Trigonal NaAgZnS2 from first principles

This crystal was built from NaLiZnSe2 (P3m1; itself a constructed crystal) by replacing Se by S, then replacing Li by Ag.

We optimised the atoms and lattice with plane-wave HSE06 in our DFT code, keeping the symmetry. We then ran TPSS (Quantum ESPRESSO) on the result. For comparison we relaxed it with r2SCAN (our DFT code) and the machine-learned potential PET-OMat-S.

Computing times, on virtual CPUs of a shared AMD EPYC server
Method | k-points | One run
HSE06 (our DFT code) | 8×8×4 | 87 s on 2 CPUs
HSE06 (VASP) | 5×5×3 | not given
r2SCAN (our DFT code) | 8×8×4 | 24 s on 1 CPU
TPSS (Quantum ESPRESSO) | 8×8×4 | not given
r2SCAN0 (VASP) | 4×4×2 | not given
PET-OMat-S | n/a | under 1 s on 1 CPU
One run is the wall time to compute the 5-atom cell from scratch, at fixed geometry with those k-points, plus any analysis of its bands, orbitals and charges, which differs between methods. Semilocal runs correct the energies, forces and stresses of HSE06 (VASP) for a coarse k-mesh, and a single run's time leaves them out.

The formation energy's elemental references include the S8 molecule.

data_NaAgZnS2
_symmetry_space_group_name_H-M 'P3m1'
_symmetry_Int_Tables_number 156
_cell_length_a 4.151
_cell_length_b 4.151
_cell_length_c 6.865
_cell_angle_alpha 90
_cell_angle_beta 90
_cell_angle_gamma 120
loop_
_atom_site_label
_atom_site_fract_x
_atom_site_fract_y
_atom_site_fract_z
Ag1 0.3333 0.6667 0.3152
Na1 0 0 0.9958
Zn1 0.6667 0.3333 0.5911
S1 0.3333 0.6667 0.7185
S2 0.6667 0.3333 0.2425

Property | Method and value
Band gap (eV) | HSE06 gives 0.77, r2SCAN gives 0.20, TPSS gives 0.00
Formation energy (eV/atom) | HSE06 gives −0.717, r2SCAN gives −0.745, PET-OMat-S gives −0.607
Volume per atom (Å³) | HSE06 gives 20.49, r2SCAN gives 20.10, PET-OMat-S gives 20.82
Highest TO phonon at Γ (cm⁻¹) | PET-OMat-S gives 254

In HSE06 the gap is direct; the valence edge is mainly S p and Ag d; the conduction edge is mainly Zn s and S s. r2SCAN0 typically makes a semiconductor's gap 0.7 eV too wide. The hybrid r2SCAN0 in the program VASP disagrees on the band gap, giving 1.71 eV.

At 0 K, PBEsol in our DFT code finds it unstable against strain.